Relaxed point defects in SrTi3O7 (P21/m)

Each is one defect in a periodic cell, named by the atoms that it adds and removes. Nearby atoms may have rearranged, and its site needn't be the most stable one. Unless it was free, the lattice is the bulk crystal's, which may come from another functional.

One interstitial H atom (HO56Sr8Ti24, charge -1), loosely relaxed in r2SCAN:
89
Lattice="0.9846 7.6015 -6.5719 0.9846 -7.6015 -6.5719 -10.7078 0 -0.1532" pbc="T T T"
O -8.192 0.941 -12.156
O -2.434 0.996 -11.635
Ti -2.021 -0.887 -11.528
O -0.206 -0.904 -11.523
Ti -4.564 1.164 -11.265
O -3.984 -0.963 -10.87
Ti -8.116 -2.845 -10.357
Ti -8.105 0.94 -10.368
O -6.083 -2.852 -10.33
O -6.128 0.705 -10.257
O -8.438 -0.956 -10.12
O -8.387 2.844 -10.122
O 0.632 -2.849 -9.765
O 0.653 0.957 -9.702
O -1.698 -0.925 -9.533
Ti 0.332 -0.944 -9.51
O -1.638 2.838 -9.495
Ti 0.368 2.854 -9.482
O -3.779 -2.849 -8.962
O -3.803 0.969 -8.987
O -3.746 4.75 -8.926
Ti -3.372 -4.747 -8.652
Ti -3.385 -0.924 -8.68
Ti -3.343 2.848 -8.657
O -7.599 -2.821 -8.332
Ti -5.803 -2.846 -8.34
Ti -5.825 0.934 -8.331
O -7.619 0.967 -8.297
O -5.383 2.845 -8.267
Ti -5.804 4.747 -8.343
O -7.595 4.752 -8.338
O -5.379 -4.755 -8.229
O -5.366 -0.961 -8.199
O 0.357 -4.74 -7.726
O 0.394 -0.962 -7.716
O 0.432 2.889 -7.692
O -2.762 -4.746 -6.979
O -2.773 -0.914 -6.995
O -2.77 2.839 -6.967
O -2.785 6.685 -6.976
Sr -8.099 -4.75 -6.813
Sr -8.059 -0.943 -6.703
Sr -8.024 2.867 -6.69
Sr -8.027 6.649 -6.705
Sr -0.718 -6.66 -6.599
Sr -0.73 -2.84 -6.578
Sr -0.705 0.962 -6.606
Sr -0.721 4.777 -6.535
O -5.861 -6.873 -6.424
O -5.948 -2.827 -6.33
O -5.971 0.946 -6.313
O -5.967 4.785 -6.329
O -9.162 -2.857 -5.596
O -9.17 0.968 -5.584
O -9.158 4.758 -5.574
H -6.689 -5.239 -5.059
O -3.332 -2.831 -5.079
O -3.376 0.959 -5.051
O -3.369 4.762 -5.068
O -1.122 -4.763 -4.955
Ti -2.929 -0.941 -4.975
O -1.137 -0.928 -4.973
O -1.155 2.843 -4.96
Ti -2.956 2.861 -4.959
Ti -2.916 -4.747 -4.944
Ti -5.384 -2.837 -4.652
Ti -5.386 0.963 -4.635
Ti -5.372 4.801 -4.641
O -4.951 -0.954 -4.328
O -4.969 2.858 -4.329
O -4.827 -4.668 -4.22
Ti -9.087 -2.861 -3.809
O -7.051 -2.822 -3.769
Ti -9.096 0.949 -3.792
O -7.068 0.954 -3.789
O -9.39 -0.951 -3.573
O -9.398 2.855 -3.53
O -0.323 -2.85 -3.191
O -0.335 0.95 -3.16
O -2.657 -0.945 -2.968
O -2.679 2.857 -2.967
Ti -0.627 -0.955 -2.933
Ti -0.645 2.853 -2.945
O -4.763 0.956 -2.41
Ti -4.341 -0.956 -2.088
O -6.336 -0.977 -1.769
O -8.581 0.924 -1.775
Ti -6.78 0.93 -1.755
O -0.572 -0.963 -1.144
